Relaxed crystal structures

Pd3GaAl5 (P3m1), relaxed in r2SCAN:
{"group": "P3m1", "cell": {"a": 4.172, "c": 10.224}, "sites": [["Pd", "1a", 0, 0, 0], ["Pd", "1c", "2/3", "1/3", 0.3355], ["Pd", "1b", "1/3", "2/3", 0.6665], ["Ga", "1a", 0, 0, 0.2506], ["Al", "1a", 0, 0, 0.7511], ["Al", "1c", "2/3", "1/3", 0.585], ["Al", "1c", "2/3", "1/3", 0.0839], ["Al", "1b", "1/3", "2/3", 0.916], ["Al", "1b", "1/3", "2/3", 0.4169]]}

Pd5In4Ga (P4/mmm), relaxed in r2SCAN:
{"group": "P4/mmm", "cell": {"a": 3.203, "c": 16.435}, "sites": [["Ga", "1a", 0, 0, 0], ["In", "2g", 0, 0, 0.1924], ["In", "2g", 0, 0, 0.3975], ["Pd", "2h", 0.5, 0.5, 0.0867], ["Pd", "2h", 0.5, 0.5, 0.2951], ["Pd", "1d", 0.5, 0.5, 0.5]]}

Mg2PdGa (F-43m), relaxed in r2SCAN:
{"group": "F-43m", "cell": {"a": 6.397}, "sites": [["Ga", "4a", 0, 0, 0], ["Pd", "4c", 0.25, 0.25, 0.25], ["Mg", "4b", 0.5, 0.5, 0.5], ["Mg", "4d", 0.75, 0.75, 0.75]]}

LiPd2Ga (Fm-3m), relaxed in PBEsol:
{"group": "Fm-3m", "cell": {"a": 5.966}, "sites": [["Ga", "4a", 0, 0, 0], ["Li", "4b", 0.5, 0.5, 0.5], ["Pd", "8c", 0.25, 0.25, 0.25]]}

Pd4GaAl5 (P-3m1), relaxed in r2SCAN:
{"group": "P-3m1", "cell": {"a": 4.225, "c": 10.315}, "sites": [["Ga", "1a", 0, 0, 0], ["Al", "1b", 0, 0, 0.5], ["Pd", "2d", "1/3", "2/3", 0.0804], ["Pd", "2d", "1/3", "2/3", 0.5782], ["Al", "2d", "1/3", "2/3", 0.3237], ["Al", "2d", "1/3", "2/3", 0.8223]]}

Li3PdGa (R3m), relaxed in PBEsol:
{"group": "R3m", "cell": {"a": 4.263, "c": 13.655}, "sites": [["Li", "3a", 0, 0, 0], ["Ga", "3a", 0, 0, 0.1895], ["Li", "3a", 0, 0, 0.403], ["Li", "3a", 0, 0, 0.5979], ["Pd", "3a", 0, 0, 0.8103]]}

Na2PdGa (P63/mmc), relaxed in r2SCAN:
{"group": "P6_3/mmc", "cell": {"a": 4.371, "c": 10.54}, "sites": [["Ga", "2b", 0, 0, 0.25], ["Pd", "2c", "1/3", "2/3", 0.25], ["Na", "4f", "1/3", "2/3", 0.5862]]}

Li5Pd2Ga (P-4m2), relaxed in PBEsol:
{"group": "P-4m2", "cell": {"a": 4.385, "c": 5.822}, "sites": [["Ga", "1a", 0, 0, 0], ["Li", "1b", 0.5, 0.5, 0], ["Li", "1c", 0.5, 0.5, 0.5], ["Li", "1d", 0, 0, 0.5], ["Pd", "2g", 0, 0.5, 0.2298], ["Li", "2g", 0, 0.5, 0.7455]]}

Li2PdGa (F-43m), relaxed in PBEsol:
{"group": "F-43m", "cell": {"a": 6.01}, "sites": [["Ga", "4a", 0, 0, 0], ["Pd", "4c", 0.25, 0.25, 0.25], ["Li", "4b", 0.5, 0.5, 0.5], ["Li", "4d", 0.75, 0.75, 0.75]]}

Li7Pd4Ga5 (P-43m), relaxed in r2SCAN:
{"group": "P-43m", "cell": {"a": 6.067}, "sites": [["Ga", "1a", 0, 0, 0], ["Ga", "3c", 0, 0.5, 0.5], ["Ga", "1b", 0.5, 0.5, 0.5], ["Li", "3d", 0.5, 0, 0], ["Pd", "4e", 0.256, 0.256, 0.256], ["Li", "4e", 0.7534, 0.7534, 0.7534]]}

Pd2PtGa6 (P-3m1), relaxed in r2SCAN:
{"group": "P-3m1", "cell": {"a": 4.191, "c": 10.253}, "sites": [["Pt", "1a", 0, 0, 0], ["Pd", "2d", "1/3", "2/3", 0.6652], ["Ga", "2c", 0, 0, 0.2508], ["Ga", "2d", "1/3", "2/3", 0.9155], ["Ga", "2d", "1/3", "2/3", 0.4155]]}

Mg2PdGa (P63/mmc), relaxed in PBEsol:
{"group": "P6_3/mmc", "cell": {"a": 4.361, "c": 8.615}, "sites": [["Ga", "2b", 0, 0, 0.25], ["Pd", "2c", "1/3", "2/3", 0.25], ["Mg", "4f", "1/3", "2/3", 0.5828]]}
